Relaxed structures: Pna21 MgGeN2(010) on Cmcm Ta3N5(110)

2 cells of MgGeN2(010) on 1 of Ta3N5(110), with [100] along [1-10]; the film is strained by −0.3% and −0.5% in the plane and +0.4% along its normal. The learned potential PET-MAD placed the film on the substrate, for up to three pairs of terminations. DFT then relaxed up to 6 Å on each side of the interface, with the rest of the substrate held and the rest of the film rigid, and the same atoms of each slab alone.

The interface (24 Ge, 24 Mg, 118 N and 42 Ta atoms), relaxed in r2SCAN+rVV10:
208
Lattice="5.4743 0 0 0 10.272 0 0 0 57.6" pbc="T T F"
N 0.017 5.902 6.934
N 0.022 9.509 6.936
N 0.725 2.568 7.238
Ta 0.86 7.705 7.47
Ta 1.366 0.642 7.655
Ta 1.364 4.5 7.655
N 2.422 6.398 7.777
N 2.427 9.009 7.773
N 3.302 1.212 8.137
N 3.303 3.927 8.132
Ta 4.069 5.758 8.413
Ta 4.071 9.65 8.415
Ta 4.644 2.568 8.69
N 5.16 7.705 8.961
N 0.367 0.751 9.223
N 0.366 4.384 9.223
N 3.914 5.898 10.528
N 3.913 9.512 10.528
N 4.569 2.568 10.784
Ta 4.955 7.702 10.987
Ta 0.092 0.607 11.215
Ta 0.092 4.526 11.215
N 0.919 6.36 11.568
N 0.922 9.046 11.569
N 1.83 1.224 11.836
N 1.83 3.912 11.836
Ta 2.659 5.753 12.149
Ta 2.659 9.655 12.149
Ta 3.265 2.568 12.379
N 3.649 7.704 12.524
N 4.333 0.757 12.783
N 4.333 4.379 12.783
N 2.53 5.893 14.171
N 2.53 9.515 14.171
N 3.214 2.568 14.43
Ta 3.597 7.704 14.575
Ta 4.203 0.617 14.804
Ta 4.203 4.519 14.804
N 5.033 6.36 15.118
N 5.033 9.048 15.118
N 0.459 1.224 15.459
N 0.459 3.912 15.459
Ta 1.289 5.753 15.773
Ta 1.289 9.655 15.773
Ta 1.895 2.568 16.002
N 2.278 7.704 16.147
N 2.962 0.757 16.406
N 2.962 4.379 16.406
N 1.159 5.893 17.795
N 1.159 9.515 17.795
N 1.843 2.568 18.053
Ta 2.226 7.704 18.199
Ta 2.832 0.617 18.428
Ta 2.832 4.519 18.428
N 3.662 6.36 18.742
N 3.662 9.048 18.742
N 4.563 1.224 19.082
N 4.563 3.912 19.082
Ta 5.392 5.753 19.396
Ta 5.392 9.655 19.396
Ta 0.524 2.568 19.625
N 0.907 7.704 19.771
N 1.591 0.757 20.029
N 1.591 4.379 20.029
N 5.263 5.893 21.418
N 5.263 9.515 21.418
N 0.472 2.568 21.677
Ta 0.856 7.704 21.822
Ta 1.462 0.617 22.051
Ta 1.462 4.519 22.051
N 2.291 6.36 22.365
N 2.291 9.048 22.365
N 3.192 1.224 22.706
N 3.192 3.912 22.706
Ta 4.021 5.753 23.02
Ta 4.021 9.655 23.02
Ta 4.627 2.568 23.249
N 5.011 7.704 23.394
N 0.221 0.757 23.653
N 0.221 4.379 23.653
N 3.892 5.893 25.042
N 3.892 9.515 25.042
N 4.576 2.568 25.3
Ta 4.959 7.704 25.445
Ta 0.091 0.617 25.675
Ta 0.091 4.519 25.675
N 0.913 6.355 25.977
N 0.919 9.054 26
N 1.827 1.225 26.319
N 1.811 3.903 26.331
Ta 2.631 5.749 26.657
Ta 2.646 9.652 26.681
Ta 3.264 2.552 26.824
N 3.632 7.717 27.034
N 4.305 4.352 27.239
N 4.344 0.783 27.293
N 2.478 5.909 28.631
N 2.49 9.528 28.68
N 3.216 2.543 28.946
Ta 3.453 7.663 29.05
Ta 4.315 4.582 29.213
Ta 4.335 0.569 29.317
N 5 6.385 29.534
N 5.034 9.052 29.542
N 0.538 3.854 29.83
N 0.508 1.347 30.129
Ta 1.225 5.708 30.397
Ta 1.295 9.565 30.378
Ta 2.225 2.585 30.512
N 1.858 7.669 30.622
N 2.987 4.579 30.835
N 3.051 0.522 30.988
N 0.267 5.406 32.21
Mg 0.018 1.713 32.28
N 0.327 9.893 32.268
N 3.72 2.768 32.42
Ge 4.028 4.65 32.401
Ge 3.921 9.732 32.431
Mg 0.326 7.558 32.457
N 3.822 7.942 32.55
N 3.199 0.23 33.942
Mg 1.216 4.691 33.922
N 3.172 5.335 33.867
Ge 3.017 2.067 33.997
N 1.186 2.527 33.992
Ge 3.104 7.195 34.028
Mg 1.28 9.776 34.075
N 1.347 7.722 34.236
N 3.979 2.606 35.51
Ge 0.295 2.062 35.616
N 4.052 7.675 35.579
Mg 3.945 4.689 35.671
Ge 0.36 7.167 35.689
Mg 3.968 9.763 35.697
N 0.415 0.213 35.793
N 0.441 5.31 35.771
N 1.052 2.76 37.159
N 1.072 7.898 37.227
Mg 3.016 2.089 37.305
Ge 1.146 4.616 37.326
Mg 3.016 7.225 37.305
Ge 1.146 9.752 37.326
N 2.939 5.133 37.436
N 2.939 10.269 37.436
N 0.2 5.133 38.855
N 0.2 10.269 38.855
Mg 0.279 2.09 38.989
Ge 3.882 4.616 38.967
Mg 0.279 7.226 38.989
Ge 3.882 9.752 38.967
N 3.796 2.764 39.092
N 3.796 7.901 39.092
N 3.148 0.192 40.507
N 3.148 5.328 40.507
Ge 3.084 2.044 40.635
Mg 1.202 4.652 40.621
Ge 3.084 7.18 40.635
Mg 1.202 9.788 40.621
N 1.298 2.556 40.756
N 1.298 7.692 40.756
N 4.035 2.556 42.161
N 4.035 7.692 42.161
Ge 0.346 2.042 42.281
Mg 3.94 4.652 42.294
Ge 0.346 7.178 42.281
Mg 3.94 9.788 42.294
N 0.411 0.19 42.407
N 0.411 5.326 42.407
N 1.058 2.764 43.824
N 1.058 7.9 43.824
Mg 3.016 2.089 43.927
Ge 1.146 4.616 43.949
Mg 3.016 7.225 43.927
Ge 1.146 9.752 43.949
N 2.939 5.133 44.059
N 2.939 10.269 44.059
N 0.2 5.133 45.478
N 0.2 10.269 45.478
Mg 0.279 2.09 45.611
Ge 3.882 4.616 45.59
Mg 0.279 7.226 45.611
Ge 3.882 9.752 45.59
N 3.796 2.764 45.715
N 3.796 7.901 45.715
N 3.163 0.191 47.135
N 3.163 5.327 47.135
Mg 1.211 4.661 47.202
Mg 1.211 9.797 47.202
Ge 3.081 2.043 47.256
Ge 3.081 7.179 47.256
N 1.291 2.57 47.373
N 1.291 7.706 47.373
N 4.023 2.558 48.791
N 4.023 7.694 48.791
Ge 0.334 2.067 48.901
Ge 0.334 7.203 48.901
N 0.395 0.213 49.006
Mg 3.973 4.647 48.956
N 0.395 5.349 49.006
Mg 3.973 9.783 48.956
Ge 1.42 4.532 50.259
Ge 1.42 9.668 50.259
N 1.095 2.779 50.419
N 1.095 7.915 50.419
Mg 2.991 2.013 50.538
Mg 2.991 7.149 50.538
N 2.987 0.008 50.699
N 2.987 5.144 50.699

The strained slab of Pna21 MgGeN2(010) alone (24 Ge, 24 Mg and 48 N atoms), relaxed in r2SCAN+rVV10:
96
Lattice="5.4743 0 0 0 10.272 0 0 0 32" pbc="T T F"
N 0.26 0.002 6.751
N 0.261 5.138 6.751
Mg 0.268 2.012 6.903
Mg 0.268 7.148 6.903
N 3.845 2.769 7.044
N 3.845 7.905 7.044
Ge 4.163 4.525 7.186
Ge 4.163 9.661 7.186
N 3.136 0.199 8.45
N 3.136 5.335 8.45
Mg 1.235 4.637 8.492
Mg 1.235 9.773 8.492
Ge 3.077 2.055 8.553
Ge 3.077 7.191 8.553
N 1.29 2.552 8.661
N 1.29 7.688 8.661
N 4.028 2.558 10.09
N 4.028 7.694 10.09
Ge 0.344 2.033 10.193
Mg 3.951 4.649 10.246
Ge 0.344 7.169 10.193
Mg 3.951 9.785 10.246
N 0.43 0.177 10.319
N 0.43 5.313 10.319
N 1.068 2.749 11.738
N 1.068 7.885 11.738
Mg 3.017 2.079 11.847
Mg 3.017 7.215 11.847
Ge 1.147 4.605 11.868
Ge 1.147 9.741 11.868
N 2.94 5.122 11.978
N 2.94 10.258 11.978
N 0.202 5.122 13.398
N 0.202 10.258 13.398
Mg 0.281 2.079 13.531
Ge 3.883 4.606 13.509
Mg 0.281 7.215 13.531
Ge 3.883 9.742 13.509
N 3.797 2.754 13.634
N 3.797 7.89 13.634
N 3.149 0.181 15.05
N 3.149 5.317 15.05
Ge 3.085 2.034 15.178
Mg 1.204 4.641 15.164
Ge 3.085 7.17 15.178
Mg 1.204 9.777 15.164
N 1.299 2.546 15.299
N 1.299 7.682 15.299
N 4.036 2.546 16.703
N 4.036 7.682 16.703
Ge 0.347 2.032 16.823
Mg 3.941 4.642 16.836
Ge 0.347 7.168 16.823
Mg 3.941 9.778 16.836
N 0.413 0.18 16.95
N 0.413 5.316 16.95
N 1.06 2.754 18.367
N 1.06 7.89 18.367
Mg 3.017 2.079 18.47
Ge 1.147 4.605 18.491
Mg 3.017 7.215 18.47
Ge 1.147 9.741 18.491
N 2.94 5.122 18.601
N 2.94 10.258 18.601
N 0.202 5.122 20.02
N 0.202 10.258 20.02
Ge 3.883 4.606 20.132
Ge 3.883 9.742 20.132
Mg 0.281 2.079 20.154
Mg 0.281 7.215 20.154
N 3.797 2.754 20.257
N 3.797 7.89 20.257
N 3.164 0.181 21.677
Mg 1.212 4.651 21.744
N 3.164 5.317 21.677
Mg 1.212 9.787 21.744
Ge 3.082 2.033 21.798
Ge 3.082 7.169 21.798
N 1.292 2.559 21.916
N 1.292 7.695 21.916
N 4.024 2.548 23.333
N 4.024 7.684 23.333
Ge 0.335 2.056 23.444
Ge 0.335 7.192 23.444
N 0.396 0.203 23.549
Mg 3.974 4.637 23.499
N 0.396 5.339 23.549
Mg 3.974 9.773 23.499
Ge 1.421 4.522 24.801
Ge 1.421 9.658 24.801
N 1.097 2.769 24.962
N 1.097 7.905 24.962
Mg 2.992 2.003 25.081
Mg 2.992 7.139 25.081
N 2.988 5.133 25.241
N 2.988 10.269 25.241

The interface (24 Ge, 24 Mg, 118 N and 42 Ta atoms), relaxed in r2SCAN+rVV10:
208
Lattice="5.4743 0 0 0 10.272 0 0 0 57.6" pbc="T T F"
N 0.017 5.902 6.878
N 0.022 9.509 6.88
N 0.725 2.568 7.182
Ta 0.86 7.705 7.414
Ta 1.366 0.642 7.599
Ta 1.364 4.5 7.599
N 2.422 6.398 7.721
N 2.427 9.009 7.717
N 3.302 1.212 8.081
N 3.303 3.927 8.076
Ta 4.069 5.758 8.357
Ta 4.071 9.65 8.359
Ta 4.644 2.568 8.634
N 5.16 7.705 8.906
N 0.367 0.751 9.168
N 0.366 4.384 9.167
N 3.914 5.898 10.472
N 3.913 9.512 10.472
N 4.569 2.568 10.728
Ta 4.955 7.702 10.932
Ta 0.092 0.607 11.16
Ta 0.092 4.526 11.16
N 0.919 6.36 11.513
N 0.922 9.046 11.513
N 1.83 1.224 11.78
N 1.83 3.912 11.78
Ta 2.659 5.753 12.094
Ta 2.659 9.655 12.094
Ta 3.265 2.568 12.323
N 3.649 7.704 12.468
N 4.333 0.757 12.727
N 4.333 4.379 12.727
N 2.53 5.893 14.116
N 2.53 9.515 14.116
N 3.214 2.568 14.374
Ta 3.597 7.704 14.519
Ta 4.203 0.617 14.749
Ta 4.203 4.519 14.749
N 5.033 6.36 15.062
N 5.033 9.048 15.062
N 0.459 1.224 15.403
N 0.459 3.912 15.403
Ta 1.289 5.753 15.717
Ta 1.289 9.655 15.717
Ta 1.895 2.568 15.946
N 2.278 7.704 16.091
N 2.962 0.757 16.35
N 2.962 4.379 16.35
N 1.159 5.893 17.739
N 1.159 9.515 17.739
N 1.843 2.568 17.998
Ta 2.226 7.704 18.143
Ta 2.832 0.617 18.372
Ta 2.832 4.519 18.372
N 3.662 6.36 18.686
N 3.662 9.048 18.686
N 4.563 1.224 19.027
N 4.563 3.912 19.027
Ta 5.392 5.753 19.341
Ta 5.392 9.655 19.341
Ta 0.524 2.568 19.57
N 0.907 7.704 19.715
N 1.591 0.757 19.974
N 1.591 4.379 19.974
N 5.263 5.893 21.362
N 5.263 9.515 21.362
N 0.472 2.568 21.621
Ta 0.856 7.704 21.766
Ta 1.462 0.617 21.995
Ta 1.462 4.519 21.995
N 2.291 6.36 22.309
N 2.291 9.048 22.309
N 3.192 1.224 22.65
N 3.192 3.912 22.65
Ta 4.021 5.753 22.964
Ta 4.021 9.655 22.964
Ta 4.627 2.568 23.193
N 5.011 7.704 23.338
N 0.221 0.757 23.597
N 0.221 4.379 23.597
N 3.892 5.893 24.986
N 3.892 9.515 24.986
N 4.576 2.568 25.244
Ta 4.959 7.704 25.39
Ta 0.091 0.617 25.619
Ta 0.091 4.519 25.619
N 0.928 6.359 25.925
N 0.927 9.048 25.925
N 1.814 1.211 26.266
N 1.815 3.926 26.269
Ta 2.65 5.76 26.618
Ta 2.648 9.64 26.64
Ta 3.232 2.556 26.715
N 3.71 7.719 27.041
N 4.301 0.723 27.19
N 4.3 4.395 27.187
N 2.488 5.964 28.646
N 3.201 2.554 28.707
N 2.449 9.457 28.661
Ta 3.539 7.681 29.052
Ta 4.255 0.601 29.224
Ta 4.209 4.59 29.206
N 5.004 6.367 29.578
N 0.499 1.279 29.683
N 0.427 3.869 29.84
N 4.908 9.092 29.811
Ta 2.06 2.515 30.178
Ta 1.276 5.587 30.349
Ta 1.289 9.676 30.361
N 2.977 0.843 30.834
N 2.962 4.277 30.786
N 1.806 7.774 30.839
Mg 4.147 9.78 32.248
N 0.751 0.017 32.334
N 0.794 5.488 32.263
Mg 4.351 4.605 32.367
Ge 0.788 7.323 32.513
N 4.517 7.815 32.623
Ge 0.619 1.752 32.771
N 4.578 2.626 32.763
N 1.764 2.577 33.913
Mg 1.608 4.703 33.999
N 1.793 7.696 34.01
Ge 3.523 2.007 34.122
Ge 3.586 7.185 34.061
Mg 1.627 9.716 34.149
N 3.553 0.168 34.198
N 3.585 5.318 34.175
N 4.206 2.753 35.662
Ge 4.297 4.611 35.728
Mg 0.73 7.186 35.742
N 4.264 7.875 35.652
Ge 4.314 9.727 35.738
Mg 0.694 2.125 35.764
N 0.631 5.094 35.84
N 0.619 0.028 35.867
N 3.362 5.136 37.268
N 3.364 10.264 37.266
Mg 3.447 2.087 37.414
Ge 1.575 4.614 37.392
Mg 3.447 7.223 37.414
Ge 1.575 9.749 37.392
N 1.489 2.762 37.517
N 1.489 7.898 37.517
N 0.841 0.189 38.933
N 0.841 5.325 38.933
Mg 4.37 4.649 39.047
Mg 4.37 9.785 39.047
Ge 0.777 2.041 39.061
Ge 0.777 7.177 39.061
N 4.465 2.554 39.181
N 4.465 7.689 39.181
N 1.728 2.554 40.586
N 1.728 7.69 40.586
Ge 3.514 2.04 40.706
Mg 1.633 4.65 40.719
Ge 3.514 7.176 40.706
Mg 1.633 9.786 40.719
N 3.579 0.188 40.832
N 3.579 5.324 40.832
N 4.226 2.761 42.25
N 4.226 7.897 42.25
Mg 0.709 2.087 42.353
Ge 4.313 4.613 42.374
Mg 0.709 7.223 42.353
Ge 4.313 9.749 42.374
N 0.632 5.13 42.484
N 0.632 10.266 42.484
N 3.368 5.13 43.903
N 3.368 10.266 43.903
Mg 3.447 2.087 44.036
Ge 1.575 4.614 44.015
Mg 3.447 7.223 44.036
Ge 1.575 9.749 44.015
N 1.489 2.762 44.14
N 1.489 7.898 44.14
N 0.841 0.189 45.555
N 0.841 5.325 45.555
Ge 0.777 2.041 45.683
Mg 4.37 4.649 45.669
Ge 0.777 7.177 45.683
Mg 4.37 9.785 45.669
N 4.465 2.554 45.804
N 4.465 7.689 45.804
N 1.724 2.552 47.211
N 1.724 7.688 47.211
Ge 3.516 2.036 47.326
Mg 1.647 4.65 47.305
Ge 3.516 7.172 47.326
Mg 1.647 9.786 47.305
N 3.598 0.181 47.452
N 3.598 5.317 47.452
N 4.24 2.749 48.875
N 4.24 7.885 48.875
Mg 0.706 2.065 49.014
Ge 4.33 4.597 48.995
Mg 0.706 7.201 49.014
Ge 4.33 9.733 48.995
N 0.632 0.009 49.105
N 0.632 5.145 49.105
Ge 1.745 4.393 50.351
Ge 1.745 9.528 50.351
N 3.38 0.012 50.489
N 3.38 5.148 50.489
Mg 3.372 2.022 50.624
Mg 3.372 7.158 50.624
N 1.501 2.728 50.775
N 1.501 7.865 50.775

The strained slab of Pna21 MgGeN2(010) alone (24 Ge, 24 Mg and 48 N atoms), relaxed in r2SCAN+rVV10:
96
Lattice="5.4743 0 0 0 10.272 0 0 0 32" pbc="T T F"
N 0.853 0.162 6.753
N 0.853 5.298 6.753
Mg 4.451 4.597 6.903
Mg 4.451 9.733 6.903
N 4.454 2.589 7.053
N 4.454 7.725 7.053
Ge 0.622 1.832 7.167
Ge 0.622 6.968 7.167
N 1.73 2.579 8.43
N 1.73 7.715 8.43
Ge 3.505 2.03 8.542
Mg 1.65 4.635 8.51
Ge 3.505 7.166 8.542
Mg 1.65 9.771 8.51
N 3.588 0.178 8.662
N 3.588 5.314 8.662
N 4.233 2.746 10.094
N 4.233 7.882 10.094
Mg 0.711 2.08 10.22
Ge 4.323 4.602 10.207
Mg 0.711 7.217 10.22
Ge 4.323 9.738 10.207
N 0.642 5.123 10.322
N 0.642 10.259 10.322
N 3.376 5.127 11.737
N 3.376 10.263 11.737
Mg 3.459 2.083 11.876
Ge 1.587 4.609 11.854
Mg 3.459 7.219 11.876
Ge 1.587 9.745 11.854
N 1.501 2.758 11.979
N 1.501 7.894 11.979
N 0.853 0.185 13.395
N 0.853 5.321 13.395
Ge 0.789 2.037 13.522
Mg 4.382 4.645 13.508
Ge 0.789 7.173 13.522
Mg 4.382 9.781 13.508
N 4.477 2.549 13.643
N 4.477 7.685 13.643
N 1.74 2.55 15.048
N 1.74 7.686 15.048
Ge 3.526 2.036 15.168
Mg 1.645 4.646 15.181
Ge 3.526 7.172 15.168
Mg 1.645 9.782 15.181
N 3.591 0.184 15.294
N 3.591 5.32 15.294
N 4.238 2.757 16.712
N 4.238 7.893 16.712
Mg 0.721 2.083 16.815
Ge 4.325 4.609 16.836
Mg 0.721 7.219 16.815
Ge 4.325 9.745 16.836
N 0.644 5.126 16.946
N 0.644 10.262 16.946
N 3.38 5.126 18.365
N 3.38 10.262 18.365
Mg 3.459 2.083 18.498
Ge 1.587 4.609 18.477
Mg 3.459 7.219 18.498
Ge 1.587 9.745 18.477
N 1.501 2.758 18.602
N 1.501 7.894 18.602
N 0.853 0.185 20.017
N 0.853 5.321 20.017
Ge 0.789 2.037 20.145
Mg 4.382 4.645 20.131
Ge 0.789 7.173 20.145
Mg 4.382 9.781 20.131
N 4.477 2.549 20.266
N 4.477 7.685 20.266
N 1.736 2.548 21.672
N 1.736 7.684 21.672
Ge 3.528 2.031 21.788
Mg 1.659 4.646 21.767
Ge 3.528 7.168 21.788
Mg 1.659 9.782 21.767
N 3.61 0.177 21.914
N 3.61 5.313 21.914
N 4.252 2.745 23.337
N 4.252 7.881 23.337
Mg 0.717 2.061 23.476
Ge 4.342 4.593 23.457
Mg 0.717 7.197 23.476
Ge 4.342 9.729 23.457
N 0.644 0.004 23.567
N 0.644 5.14 23.567
Ge 1.757 4.388 24.813
Ge 1.757 9.524 24.813
N 3.392 0.008 24.951
N 3.392 5.144 24.951
Mg 3.384 2.018 25.086
Mg 3.384 7.154 25.086
N 1.513 2.724 25.237
N 1.513 7.861 25.237
